Relaxed structures from a DFT study of CO2 adsorbed on Ru(10-11)

They can include metastable forms and reference structures, such as a clean host or a free molecule. Learned potentials proposed many of the starting structures, and made any amorphous part.

A slab (CO2Ru56), relaxed in rev-vdW-DF2 with the first 28 atoms held:
59
Lattice="9.7555 0 0 -4.8777 9.4871 0 0 0 22.5" pbc="T T F"
Ru 3.493 0 6
Ru 8.371 1.355 6
Ru 3.493 2.711 6
Ru -1.385 4.066 6
Ru 3.493 5.421 6
Ru -1.385 6.777 6
Ru 3.493 8.132 6
Ru 0.866 0 6.343
Ru 5.743 1.355 6.343
Ru 0.866 2.711 6.343
Ru 5.744 4.066 6.343
Ru 0.866 5.421 6.343
Ru 5.744 6.777 6.343
Ru 0.866 8.132 6.343
Ru 7.241 0 8.058
Ru 2.363 1.355 8.058
Ru 7.241 2.711 8.058
Ru 2.363 4.066 8.058
Ru -2.515 5.421 8.058
Ru 2.363 6.777 8.058
Ru -2.515 8.132 8.058
Ru 4.614 0 8.401
Ru -0.264 1.355 8.401
Ru 4.614 2.711 8.401
Ru -0.264 4.066 8.401
Ru 4.614 5.421 8.401
Ru -0.264 6.777 8.401
Ru 4.614 8.132 8.401
Ru 6.103 1.36 10.148
Ru 6.117 4.067 10.118
Ru 1.229 5.434 10.139
Ru 1.232 8.138 10.13
Ru 1.228 0.008 10.15
Ru 1.222 2.724 10.155
Ru 6.102 6.781 10.174
Ru 8.359 0.001 10.492
Ru 3.469 1.367 10.48
Ru 8.354 2.71 10.478
Ru 3.481 4.095 10.506
Ru -1.406 5.427 10.476
Ru 3.463 6.781 10.484
Ru -1.396 8.143 10.48
Ru 5.04 0.006 12.138
Ru 0.133 1.375 12.14
Ru 5.009 2.708 12.14
Ru 0.111 4.066 12.142
Ru 0.16 6.782 12.136
Ru 5.01 5.473 12.223
Ru 5.037 8.151 12.176
Ru 2.363 0.017 12.419
Ru 7.22 1.391 12.424
Ru 2.345 2.691 12.425
Ru 7.209 4.079 12.415
Ru -2.46 6.788 12.442
Ru 2.325 5.364 12.495
Ru 2.329 8.184 12.513
C 3.884 6.277 13.765
O 3.893 7.641 13.893
O 3.154 5.58 14.535

A slab (CO2Ru56), relaxed in rev-vdW-DF2 with the first 28 atoms held:
59
Lattice="9.7555 0 0 -4.8777 9.4871 0 0 0 22.5" pbc="T T F"
Ru 3.493 0 6
Ru 8.371 1.355 6
Ru 3.493 2.711 6
Ru -1.385 4.066 6
Ru 3.493 5.421 6
Ru -1.385 6.777 6
Ru 3.493 8.132 6
Ru 0.866 0 6.343
Ru 5.743 1.355 6.343
Ru 0.866 2.711 6.343
Ru 5.744 4.066 6.343
Ru 0.866 5.421 6.343
Ru 5.744 6.777 6.343
Ru 0.866 8.132 6.343
Ru 7.241 0 8.058
Ru 2.363 1.355 8.058
Ru 7.241 2.711 8.058
Ru 2.363 4.066 8.058
Ru -2.515 5.421 8.058
Ru 2.363 6.777 8.058
Ru -2.515 8.132 8.058
Ru 4.614 0 8.401
Ru -0.264 1.355 8.401
Ru 4.614 2.711 8.401
Ru -0.264 4.066 8.401
Ru 4.614 5.421 8.401
Ru -0.264 6.777 8.401
Ru 4.614 8.132 8.401
Ru 6.11 1.362 10.13
Ru 1.228 2.719 10.15
Ru 6.103 4.07 10.149
Ru 6.117 6.778 10.118
Ru 1.229 8.145 10.14
Ru 1.224 0.005 10.174
Ru 1.222 5.435 10.156
Ru 8.341 0.005 10.484
Ru 3.482 1.367 10.48
Ru 8.359 2.712 10.492
Ru 3.469 4.077 10.48
Ru -1.401 5.421 10.479
Ru 3.481 6.806 10.506
Ru -1.406 8.138 10.476
Ru 5.036 0.006 12.137
Ru 5.04 2.717 12.138
Ru 0.133 4.086 12.14
Ru 5.009 5.419 12.14
Ru 0.11 6.777 12.143
Ru 0.158 1.375 12.175
Ru 5.01 8.183 12.224
Ru 2.417 0.012 12.443
Ru 2.363 2.727 12.419
Ru 7.22 4.101 12.424
Ru 2.345 5.402 12.424
Ru -2.546 6.79 12.415
Ru 7.207 1.406 12.513
Ru 2.324 8.075 12.494
C 3.884 8.986 13.766
O 8.771 0.864 13.891
O 3.158 8.29 14.539

A slab (CO2Ru56), relaxed in rev-vdW-DF2 with the first 28 atoms held:
59
Lattice="9.7555 0 0 -4.8777 9.4871 0 0 0 22.5" pbc="T T F"
Ru 3.493 0 6
Ru 8.371 1.355 6
Ru 3.493 2.711 6
Ru -1.385 4.066 6
Ru 3.493 5.421 6
Ru -1.385 6.777 6
Ru 3.493 8.132 6
Ru 0.866 0 6.343
Ru 5.743 1.355 6.343
Ru 0.866 2.711 6.343
Ru 5.744 4.066 6.343
Ru 0.866 5.421 6.343
Ru 5.744 6.777 6.343
Ru 0.866 8.132 6.343
Ru 7.241 0 8.058
Ru 2.363 1.355 8.058
Ru 7.241 2.711 8.058
Ru 2.363 4.066 8.058
Ru -2.515 5.421 8.058
Ru 2.363 6.777 8.058
Ru -2.515 8.132 8.058
Ru 4.614 0 8.401
Ru -0.264 1.355 8.401
Ru 4.614 2.711 8.401
Ru -0.264 4.066 8.401
Ru 4.614 5.421 8.401
Ru -0.264 6.777 8.401
Ru 4.614 8.132 8.401
Ru 6.103 1.357 10.137
Ru 1.229 2.715 10.145
Ru 1.228 0.013 10.157
Ru 6.093 4.071 10.153
Ru 1.214 5.429 10.154
Ru 6.095 6.792 10.158
Ru 1.231 8.137 10.158
Ru 8.345 0.001 10.489
Ru 3.482 1.368 10.477
Ru 8.359 2.696 10.49
Ru 3.472 4.08 10.485
Ru -1.411 5.423 10.475
Ru 3.47 6.805 10.507
Ru -1.41 8.134 10.473
Ru 5.004 0.012 12.125
Ru 5.017 2.712 12.142
Ru 0.123 4.063 12.133
Ru 5.006 5.434 12.145
Ru 0.11 6.765 12.139
Ru 0.156 1.374 12.194
Ru 5.039 8.15 12.195
Ru 2.418 0.012 12.43
Ru 2.362 2.728 12.426
Ru 7.213 4.077 12.424
Ru 2.331 5.404 12.425
Ru -2.512 6.772 12.423
Ru 7.247 1.423 12.504
Ru 2.336 8.067 12.485
C 8.127 0.064 13.794
O 9.482 0.073 13.842
O 2.581 8.758 14.538

A slab (CO2Ru56), relaxed in rev-vdW-DF2 with the first 28 atoms held:
59
Lattice="9.7555 0 0 -4.8777 9.4871 0 0 0 22.5" pbc="T T F"
Ru 3.493 0 6
Ru 8.371 1.355 6
Ru 3.493 2.711 6
Ru -1.385 4.066 6
Ru 3.493 5.421 6
Ru -1.385 6.777 6
Ru 3.493 8.132 6
Ru 0.866 0 6.343
Ru 5.743 1.355 6.343
Ru 0.866 2.711 6.343
Ru 5.744 4.066 6.343
Ru 0.866 5.421 6.343
Ru 5.744 6.777 6.343
Ru 0.866 8.132 6.343
Ru 7.241 0 8.058
Ru 2.363 1.355 8.058
Ru 7.241 2.711 8.058
Ru 2.363 4.066 8.058
Ru -2.515 5.421 8.058
Ru 2.363 6.777 8.058
Ru -2.515 8.132 8.058
Ru 4.614 0 8.401
Ru -0.264 1.355 8.401
Ru 4.614 2.711 8.401
Ru -0.264 4.066 8.401
Ru 4.614 5.421 8.401
Ru -0.264 6.777 8.401
Ru 4.614 8.132 8.401
Ru 1.244 2.733 10.107
Ru 6.093 4.069 10.148
Ru 1.22 5.43 10.148
Ru 1.217 0.015 10.165
Ru 6.111 1.36 10.165
Ru 6.107 6.779 10.152
Ru 1.229 8.137 10.161
Ru 3.461 1.358 10.486
Ru 8.353 2.708 10.484
Ru 3.473 4.078 10.485
Ru -1.408 5.423 10.482
Ru 3.493 6.801 10.505
Ru -1.414 8.135 10.48
Ru 3.462 9.484 10.474
Ru 4.984 0.001 12.133
Ru 5.008 2.71 12.139
Ru 0.136 4.079 12.14
Ru 5.017 5.407 12.135
Ru 0.159 6.79 12.131
Ru 0.11 1.384 12.171
Ru 5.044 8.083 12.176
Ru 2.333 2.729 12.415
Ru 7.225 4.063 12.422
Ru 2.343 5.417 12.424
Ru -2.479 6.728 12.43
Ru 2.382 0.012 12.476
Ru 7.205 1.436 12.505
Ru 2.34 8.089 12.498
C 9.286 0.129 13.645
O 7.957 0.048 13.934
O -4.512 8.822 14.231
